Relaxed structures: TiZr8

In TiZr8, a fraction x of the Zr atoms was replaced by Hf. Every composition used one cell of 9 atoms with 8 of these sites, and the atoms and the lattice relaxed.

TiZr8 (P6/mmm), relaxed in r2SCAN+rVV10 (our DFT code):
{"group": "P6/mmm", "cell": {"a": 8.617, "c": 3.099}, "sites": [["Ti", "1a", 0, 0, 0], ["Zr", "2c", "1/3", "2/3", 0], ["Zr", "6k", 0, 0.328, 0.5]]}

TiZr8 (P6/mmm), relaxed in OFR2 (VASP):
{"group": "P6/mmm", "cell": {"a": 8.589, "c": 3.084}, "sites": [["Ti", "1a", 0, 0, 0], ["Zr", "2c", "1/3", "2/3", 0], ["Zr", "6k", 0, 0.3281, 0.5]]}

TiZr8 (P6/mmm), relaxed in HSE06 (our DFT code):
{"group": "P6/mmm", "cell": {"a": 8.629, "c": 3.11}, "sites": [["Ti", "1a", 0, 0, 0], ["Zr", "2c", "1/3", "2/3", 0], ["Zr", "6k", 0, 0.3278, 0.5]]}

TiZr8 (P6/mmm), relaxed in AM05 (SIESTA):
{"group": "P6/mmm", "cell": {"a": 8.568, "c": 3.068}, "sites": [["Ti", "1a", 0, 0, 0], ["Zr", "2c", "1/3", "2/3", 0], ["Zr", "6k", 0, 0.3282, 0.5]]}

TiHfZr7 (P-6m2), relaxed in PBEsol (our DFT code):
{"group": "P-6m2", "cell": {"a": 8.523, "c": 3.059}, "sites": [["Hf", "1c", "1/3", "2/3", 0], ["Ti", "1a", 0, 0, 0], ["Zr", "1e", "2/3", "1/3", 0], ["Zr", "6m", 0.0012, 0.3295, 0.5]]}

TiHfZr7 (P-6m2), relaxed in r2SCAN+rVV10 (our DFT code):
{"group": "P-6m2", "cell": {"a": 8.597, "c": 3.091}, "sites": [["Hf", "1c", "1/3", "2/3", 0], ["Ti", "1a", 0, 0, 0], ["Zr", "1e", "2/3", "1/3", 0], ["Zr", "6m", 0.0013, 0.3297, 0.5]]}

TiHfZr7 (P-6m2), relaxed in OFR2 (VASP):
{"group": "P-6m2", "cell": {"a": 8.569, "c": 3.076}, "sites": [["Hf", "1c", "1/3", "2/3", 0], ["Ti", "1a", 0, 0, 0], ["Zr", "1e", "2/3", "1/3", 0], ["Zr", "6m", 0.0014, 0.3298, 0.5]]}

TiHfZr7 (P-6m2), relaxed in HSE06 (our DFT code):
{"group": "P-6m2", "cell": {"a": 8.618, "c": 3.103}, "sites": [["Hf", "1c", "1/3", "2/3", 0], ["Ti", "1a", 0, 0, 0], ["Zr", "1e", "2/3", "1/3", 0], ["Zr", "6m", 0.0009, 0.329, 0.5]]}

TiHfZr7 (P-6m2), relaxed in AM05 (SIESTA):
{"group": "P-6m2", "cell": {"a": 8.551, "c": 3.061}, "sites": [["Hf", "1c", "1/3", "2/3", 0], ["Ti", "1a", 0, 0, 0], ["Zr", "1e", "2/3", "1/3", 0], ["Zr", "6m", 0.0012, 0.3297, 0.5]]}

TiHf5Zr3 (P-62m), relaxed in PBEsol (our DFT code):
{"group": "P-62m", "cell": {"a": 8.482, "c": 3.04}, "sites": [["Hf", "2c", "1/3", "2/3", 0], ["Hf", "3g", 0, 0.3308, 0.5], ["Ti", "1a", 0, 0, 0], ["Zr", "3g", 0, 0.6705, 0.5]]}

TiHf5Zr3 (P-62m), relaxed in r2SCAN+rVV10 (our DFT code):
{"group": "P-62m", "cell": {"a": 8.545, "c": 3.063}, "sites": [["Hf", "2c", "1/3", "2/3", 0], ["Hf", "3g", 0, 0.3309, 0.5], ["Ti", "1a", 0, 0, 0], ["Zr", "3g", 0, 0.6704, 0.5]]}

TiHf5Zr3 (P-62m), relaxed in OFR2 (VASP):
{"group": "P-62m", "cell": {"a": 8.511, "c": 3.05}, "sites": [["Hf", "2c", "1/3", "2/3", 0], ["Hf", "3g", 0, 0.331, 0.5], ["Ti", "1a", 0, 0, 0], ["Zr", "3g", 0, 0.6703, 0.5]]}

TiHf5Zr3 (P-62m), relaxed in HSE06 (our DFT code):
{"group": "P-62m", "cell": {"a": 8.603, "c": 3.082}, "sites": [["Hf", "2c", "1/3", "2/3", 0], ["Hf", "3g", 0, 0.3301, 0.5], ["Ti", "1a", 0, 0, 0], ["Zr", "3g", 0, 0.6707, 0.5]]}

TiHf5Zr3 (P-62m), relaxed in AM05 (SIESTA):
{"group": "P-62m", "cell": {"a": 8.501, "c": 3.042}, "sites": [["Hf", "2c", "1/3", "2/3", 0], ["Hf", "3g", 0, 0.3311, 0.5], ["Ti", "1a", 0, 0, 0], ["Zr", "3g", 0, 0.6705, 0.5]]}

TiHf6Zr2 (Amm2), relaxed in PBEsol (our DFT code):
{"group": "Amm2", "cell": {"a": 3.036, "b": 14.682, "c": 8.47}, "sites": [["Hf", "2b", 0.5, 0, 0.3299], ["Hf", "2b", 0.5, 0, 0.6706], ["Hf", "4d", 0, 0.1645, 0.4978], ["Hf", "4e", 0.5, 0.1661, 0.1643], ["Ti", "2a", 0, 0, 0.0052], ["Zr", "4e", 0.5, 0.1649, 0.835]]}

TiHf6Zr2 (Amm2), relaxed in r2SCAN+rVV10 (our DFT code):
{"group": "Amm2", "cell": {"a": 3.056, "b": 14.785, "c": 8.532}, "sites": [["Hf", "2b", 0.5, 0, 0.3299], ["Hf", "2b", 0.5, 0, 0.6705], ["Hf", "4d", 0, 0.1643, 0.4976], ["Hf", "4e", 0.5, 0.1661, 0.1642], ["Ti", "2a", 0, 0, 0.0056], ["Zr", "4e", 0.5, 0.1649, 0.8351]]}

TiHf6Zr2 (Amm2), relaxed in OFR2 (VASP):
{"group": "Amm2", "cell": {"a": 3.043, "b": 14.724, "c": 8.497}, "sites": [["Hf", "2b", 0.5, 0, 0.3301], ["Hf", "2b", 0.5, 0, 0.6703], ["Hf", "4d", 0, 0.1644, 0.4977], ["Hf", "4e", 0.5, 0.1661, 0.1643], ["Ti", "2a", 0, 0, 0.0055], ["Zr", "4e", 0.5, 0.165, 0.835]]}

TiHf6Zr2 (Amm2), relaxed in HSE06 (our DFT code):
{"group": "Amm2", "cell": {"a": 3.076, "b": 14.904, "c": 8.597}, "sites": [["Hf", "2b", 0.5, 0, 0.3295], ["Hf", "2b", 0.5, 0, 0.6714], ["Hf", "4d", 0, 0.1647, 0.498], ["Hf", "4e", 0.5, 0.166, 0.1638], ["Ti", "2a", 0, 0, 0.0054], ["Zr", "4e", 0.5, 0.1647, 0.8351]]}

TiHf6Zr2 (Amm2), relaxed in AM05 (SIESTA):
{"group": "Amm2", "cell": {"a": 3.038, "b": 14.708, "c": 8.49}, "sites": [["Hf", "2b", 0.5, 0, 0.33], ["Hf", "2b", 0.5, 0, 0.6701], ["Hf", "4d", 0, 0.1645, 0.4978], ["Hf", "4e", 0.5, 0.1661, 0.1645], ["Ti", "2a", 0, 0, 0.005], ["Zr", "4e", 0.5, 0.1649, 0.8352]]}

TiHf8 (P6/mmm), relaxed in PBEsol (our DFT code):
{"group": "P6/mmm", "cell": {"a": 8.453, "c": 3.028}, "sites": [["Hf", "2c", "1/3", "2/3", 0], ["Hf", "6k", 0, 0.3305, 0.5], ["Ti", "1a", 0, 0, 0]]}

TiHf8 (P6/mmm), relaxed in r2SCAN+rVV10 (our DFT code):
{"group": "P6/mmm", "cell": {"a": 8.513, "c": 3.044}, "sites": [["Hf", "2c", "1/3", "2/3", 0], ["Hf", "6k", 0, 0.3305, 0.5], ["Ti", "1a", 0, 0, 0]]}

TiHf8 (P6/mmm), relaxed in OFR2 (VASP):
{"group": "P6/mmm", "cell": {"a": 8.476, "c": 3.032}, "sites": [["Hf", "2c", "1/3", "2/3", 0], ["Hf", "6k", 0, 0.3306, 0.5], ["Ti", "1a", 0, 0, 0]]}

TiHf8 (P6/mmm), relaxed in HSE06 (our DFT code):
{"group": "P6/mmm", "cell": {"a": 8.596, "c": 3.066}, "sites": [["Hf", "2c", "1/3", "2/3", 0], ["Hf", "6k", 0, 0.3301, 0.5], ["Ti", "1a", 0, 0, 0]]}

TiHf8 (P6/mmm), relaxed in AM05 (SIESTA):
{"group": "P6/mmm", "cell": {"a": 8.467, "c": 3.03}, "sites": [["Hf", "2c", "1/3", "2/3", 0], ["Hf", "6k", 0, 0.3306, 0.5], ["Ti", "1a", 0, 0, 0]]}
